Relaxed structures from a DFT study of CH3CHCH adsorbed on Ru/Si-terminated CsCl-type RuSi(110)

They can include metastable forms and reference structures, such as a clean host or a free molecule. Learned potentials proposed many of the starting structures, and made any amorphous part.

A slab (C3H5Ru32Si32), relaxed in rev-vdW-DF2 with the first 32 atoms held:
72
Lattice="10.1525 0 0 -3.3842 9.5719 0 0 0 22.5" pbc="T T F"
Ru 0.846 1.196 6
Si 3.384 1.196 6
Ru 5.922 1.196 6
Si 8.46 1.196 6
Si 0 3.59 6
Ru 2.538 3.59 6
Si 5.076 3.59 6
Ru 7.614 3.59 6
Ru -0.846 5.982 6
Si 1.692 5.982 6
Ru 4.23 5.982 6
Si 6.768 5.982 6
Si -1.692 8.375 6
Ru 0.846 8.375 6
Si 3.384 8.375 6
Ru 5.922 8.375 6
Si 0 0 8.072
Ru 2.538 0 8.072
Si 5.076 0 8.072
Ru 7.614 0 8.072
Ru -0.846 2.393 8.072
Si 1.692 2.393 8.072
Ru 4.23 2.393 8.072
Si 6.768 2.393 8.072
Si -1.692 4.786 8.072
Ru 0.846 4.786 8.072
Si 3.384 4.786 8.072
Ru 5.922 4.786 8.072
Ru -2.538 7.179 8.072
Si 0 7.179 8.072
Ru 2.538 7.179 8.072
Si 5.076 7.179 8.072
Ru 0.842 1.193 10.082
Ru 5.906 1.208 10.083
Ru 2.544 3.599 10.081
Ru 7.618 3.584 10.08
Ru -0.848 5.997 10.092
Ru 5.931 8.348 10.144
Ru 0.831 8.393 10.083
Si 3.381 1.201 10.174
Si 8.459 1.203 10.159
Si 0.004 3.587 10.178
Si 5.081 3.584 10.186
Si 1.686 5.987 10.163
Ru 4.261 5.992 10.167
Si 6.771 5.97 10.177
Si -1.687 8.373 10.195
Si 3.354 8.397 10.174
Ru 2.517 0.022 12.123
Ru 7.596 0.067 12.111
Ru -0.837 2.369 12.124
Ru 4.205 2.409 12.123
Ru 0.871 4.788 12.119
Ru 2.463 7.184 12.118
Si 1.685 2.405 12.249
Si -1.596 4.727 12.222
Ru 6.068 4.704 12.158
Si 3.393 4.787 12.217
Ru -2.451 7.081 12.209
Si 6.768 9.549 12.198
Si 5.071 0.007 12.251
Si 6.765 2.393 12.318
Si -0.016 7.176 12.321
Si 4.853 7.342 12.346
C 6.02 6.552 13.558
H 5.817 5.468 13.922
C 7.009 7.186 14.364
H 6.836 8.241 14.609
H 7.942 5.38 15.127
C 7.799 6.436 15.403
H -1.361 6.883 15.551
H 7.273 6.474 16.373

A slab (C3H5Ru32Si32), relaxed in rev-vdW-DF2 with the first 32 atoms held:
72
Lattice="10.1525 0 0 -3.3842 9.5719 0 0 0 22.5" pbc="T T F"
Ru 0.846 1.196 6
Si 3.384 1.196 6
Ru 5.922 1.196 6
Si 8.46 1.196 6
Si 0 3.59 6
Ru 2.538 3.59 6
Si 5.076 3.59 6
Ru 7.614 3.59 6
Ru -0.846 5.982 6
Si 1.692 5.982 6
Ru 4.23 5.982 6
Si 6.768 5.982 6
Si -1.692 8.375 6
Ru 0.846 8.375 6
Si 3.384 8.375 6
Ru 5.922 8.375 6
Si 0 0 8.072
Ru 2.538 0 8.072
Si 5.076 0 8.072
Ru 7.614 0 8.072
Ru -0.846 2.393 8.072
Si 1.692 2.393 8.072
Ru 4.23 2.393 8.072
Si 6.768 2.393 8.072
Si -1.692 4.786 8.072
Ru 0.846 4.786 8.072
Si 3.384 4.786 8.072
Ru 5.922 4.786 8.072
Ru -2.538 7.179 8.072
Si 0 7.179 8.072
Ru 2.538 7.179 8.072
Si 5.076 7.179 8.072
Ru 0.827 1.207 10.081
Ru 5.92 1.191 10.08
Ru 2.54 3.583 10.08
Ru 7.618 3.597 10.08
Ru 4.224 5.998 10.098
Ru 0.856 8.346 10.146
Ru 5.908 8.39 10.085
Si 3.382 1.203 10.157
Si 8.456 1.2 10.173
Si 0.001 3.582 10.18
Si 5.081 3.586 10.177
Ru -0.817 5.991 10.163
Si 1.694 5.972 10.175
Si 6.764 5.988 10.166
Si -1.721 8.393 10.176
Si 3.39 8.373 10.197
Ru 7.597 0.02 12.124
Ru 2.514 0.071 12.109
Ru 4.246 2.364 12.122
Ru 9.281 2.41 12.12
Ru 5.949 4.787 12.118
Ru 7.545 7.184 12.123
Si 10.147 0.007 12.248
Ru 0.989 4.71 12.155
Si 3.481 4.723 12.221
Si -1.679 4.793 12.213
Ru 2.612 7.08 12.223
Si 1.692 9.543 12.187
Si 1.691 2.398 12.318
Si 6.761 2.4 12.252
Si 5.058 7.167 12.33
Si -0.221 7.359 12.394
C 0.952 6.518 13.569
H 0.704 5.408 13.876
C 2.002 7.026 14.398
H 1.23 9.029 14.777
H 2.599 6.246 14.89
C 1.922 8.292 15.209
H 2.909 8.765 15.319
H 1.556 8.046 16.222

A slab (C3H5Ru32Si32), relaxed in rev-vdW-DF2 with the first 32 atoms held:
72
Lattice="10.1525 0 0 -3.3842 9.5719 0 0 0 22.5" pbc="T T F"
Ru 0.846 1.196 6
Si 3.384 1.196 6
Ru 5.922 1.196 6
Si 8.46 1.196 6
Si 0 3.59 6
Ru 2.538 3.59 6
Si 5.076 3.59 6
Ru 7.614 3.59 6
Ru -0.846 5.982 6
Si 1.692 5.982 6
Ru 4.23 5.982 6
Si 6.768 5.982 6
Si -1.692 8.375 6
Ru 0.846 8.375 6
Si 3.384 8.375 6
Ru 5.922 8.375 6
Si 0 0 8.072
Ru 2.538 0 8.072
Si 5.076 0 8.072
Ru 7.614 0 8.072
Ru -0.846 2.393 8.072
Si 1.692 2.393 8.072
Ru 4.23 2.393 8.072
Si 6.768 2.393 8.072
Si -1.692 4.786 8.072
Ru 0.846 4.786 8.072
Si 3.384 4.786 8.072
Ru 5.922 4.786 8.072
Ru -2.538 7.179 8.072
Si 0 7.179 8.072
Ru 2.538 7.179 8.072
Si 5.076 7.179 8.072
Ru 0.861 1.197 10.058
Ru 5.938 1.166 10.111
Ru 2.534 3.599 10.079
Ru 7.602 3.578 10.083
Ru -0.844 5.975 10.075
Ru 4.231 5.973 10.092
Ru 0.846 8.369 10.101
Ru 5.884 8.384 10.106
Si 3.374 1.196 10.176
Si 8.486 1.185 10.215
Si 0.015 3.6 10.164
Si 5.066 3.594 10.179
Si 1.699 5.987 10.177
Si 6.773 5.974 10.173
Si -1.7 8.39 10.19
Si 3.377 8.379 10.205
Ru 2.537 0.008 12.145
Ru -0.796 2.432 12.092
Ru 4.194 2.395 12.113
Ru 0.855 4.816 12.122
Ru 5.927 4.778 12.132
Ru -2.534 7.176 12.104
Ru 2.559 7.17 12.133
Ru 7.613 0.105 12.25
Si 6.715 2.416 12.189
Si 5.082 7.176 12.164
Si 5.078 0.008 12.282
Si 1.669 2.381 12.285
Si -1.686 4.794 12.281
Si 3.374 4.767 12.283
Si 0 7.183 12.258
Si 0.069 -0.001 12.659
C 5.591 9.293 14.055
H 8.307 1.728 14.408
C 8.031 0.667 14.484
H 5.516 8.292 14.503
H 6.093 0.982 15.399
C 6.991 0.359 15.526
H 3.303 8.875 15.493
H 7.399 0.573 16.529
